Relaxed structures: Im-3m Nb(110) on R-3m KDyS2(10-14)

9 cells of Nb(110) on 2 of KDyS2(10-14), with [1-12] along [1-210]; the film is strained by +0.8% and −0.4% in the plane and −0.3% along its normal. The learned potential PET-MAD placed the film on the substrate, for up to three pairs of terminations. DFT then relaxed up to 6 Å on each side of the interface, with the rest of the substrate held and the rest of the film rigid, and the same atoms of each slab alone.

The interface (Dy14K14Nb45S28), relaxed in r2SCAN+rVV10:
101
Lattice="8.0367 0 0 0 8.6279 0 0 0 43.2" pbc="T T F"
K 0.005 5.969 6.734
K 4.024 5.969 6.734
S 2.012 8.453 6.729
S 6.03 8.453 6.729
Dy 0 1.564 7.113
Dy 4.018 1.564 7.113
S 2.011 3.482 7.081
S 6.029 3.482 7.081
S 0.001 1.685 9.758
S 4.019 1.685 9.758
Dy 2.009 3.602 9.83
Dy 6.027 3.602 9.83
K 2.011 7.853 9.831
K 6.029 7.853 9.831
S 0 5.452 10.009
S 4.018 5.452 10.009
S 2.009 3.582 12.607
S 6.028 3.582 12.607
K 0 1.142 12.788
K 4.018 1.142 12.788
Dy 0 5.456 12.788
Dy 4.018 5.456 12.788
S 2.009 7.329 12.968
S 6.028 7.329 12.968
S 0 5.454 15.541
S 4.018 5.454 15.541
K 2.009 3.013 15.722
K 6.028 3.013 15.722
Dy 2.009 7.327 15.722
Dy 6.028 7.327 15.722
S 0 0.573 15.902
S 4.018 0.573 15.902
S 2.009 7.325 18.475
S 6.028 7.325 18.475
Dy 0 0.571 18.655
Dy 4.018 0.571 18.655
K 0 4.885 18.655
K 4.018 4.885 18.655
S 2.009 2.444 18.836
S 6.028 2.444 18.836
S 0.001 0.549 21.347
S 4.021 0.557 21.383
Dy 2.008 2.44 21.609
Dy 6.037 2.443 21.611
K 2.046 6.715 21.577
K 5.994 6.722 21.605
S 0.005 4.35 21.768
S 4.018 4.284 21.943
K 0.03 8.401 24.18
K 3.999 8.566 24.308
S 1.902 2.204 24.353
S 6.165 2.246 24.352
Dy 8.026 4.175 24.506
Dy 4.033 3.946 24.746
S 5.912 6.237 25.15
S 2.095 5.939 25.258
Nb 1.435 1.694 26.964
Nb 6.682 2.349 26.986
Nb 4.019 6.294 27.137
Nb 6.646 8.128 27.243
Nb 1.373 4.431 27.292
Nb 6.688 5.147 27.299
Nb 1.338 7.401 27.269
Nb 4.045 0.546 27.448
Nb 4.056 3.41 27.628
Nb 8.029 0.569 29.489
Nb 0.008 3.37 29.534
Nb 2.665 5.376 29.544
Nb 5.375 7.223 29.528
Nb 2.657 8.225 29.523
Nb 5.407 1.465 29.553
Nb 2.632 2.444 29.581
Nb 5.407 4.363 29.613
Nb 0 6.307 29.557
Nb 4.019 0.537 31.86
Nb 1.34 1.495 31.86
Nb 6.698 2.454 31.86
Nb 4.019 3.413 31.86
Nb 1.34 4.371 31.86
Nb 6.698 5.33 31.86
Nb 4.019 6.289 31.86
Nb 1.34 7.247 31.86
Nb 6.698 8.206 31.86
Nb 8.034 0.537 34.2
Nb 5.355 1.496 34.2
Nb 2.676 2.454 34.2
Nb 8.034 3.413 34.2
Nb 5.355 4.372 34.2
Nb 2.676 5.33 34.2
Nb 8.034 6.289 34.2
Nb 5.355 7.248 34.2
Nb 2.676 8.206 34.2
Nb 4.013 0.532 36.419
Nb 1.335 1.491 36.419
Nb 6.692 2.45 36.419
Nb 4.013 3.408 36.419
Nb 1.335 4.367 36.419
Nb 6.692 5.326 36.419
Nb 4.013 6.284 36.419
Nb 1.335 7.243 36.419
Nb 6.692 8.202 36.419

The strained slab of Im-3m Nb(110) alone (Nb45), relaxed in r2SCAN+rVV10:
45
Lattice="8.0367 0 0 0 8.6279 0 0 0 22.4" pbc="T T F"
Nb 4.024 0.536 6.639
Nb 1.346 1.493 6.639
Nb 6.703 2.452 6.639
Nb 4.024 3.412 6.639
Nb 1.346 4.37 6.639
Nb 6.704 5.328 6.64
Nb 4.024 6.288 6.639
Nb 1.347 7.245 6.639
Nb 6.703 8.207 6.639
Nb 0.007 0.537 8.89
Nb 5.365 1.496 8.891
Nb 2.686 2.454 8.891
Nb 0.007 3.413 8.89
Nb 5.365 4.372 8.89
Nb 2.686 5.331 8.891
Nb 0.007 6.289 8.89
Nb 5.365 7.248 8.89
Nb 2.686 8.206 8.891
Nb 4.027 0.537 11.2
Nb 1.348 1.496 11.2
Nb 6.706 2.455 11.2
Nb 4.027 3.413 11.2
Nb 1.348 4.372 11.2
Nb 6.706 5.331 11.2
Nb 4.027 6.289 11.2
Nb 1.348 7.248 11.2
Nb 6.706 8.207 11.2
Nb 0.005 0.538 13.54
Nb 5.363 1.496 13.54
Nb 2.684 2.455 13.54
Nb 0.005 3.414 13.54
Nb 5.363 4.372 13.54
Nb 2.684 5.331 13.54
Nb 0.005 6.29 13.54
Nb 5.363 7.248 13.54
Nb 2.684 8.207 13.54
Nb 4.021 0.533 15.758
Nb 1.342 1.492 15.758
Nb 6.7 2.45 15.758
Nb 4.021 3.409 15.758
Nb 1.342 4.368 15.758
Nb 6.7 5.326 15.758
Nb 4.021 6.285 15.758
Nb 1.342 7.244 15.758
Nb 6.7 8.202 15.758
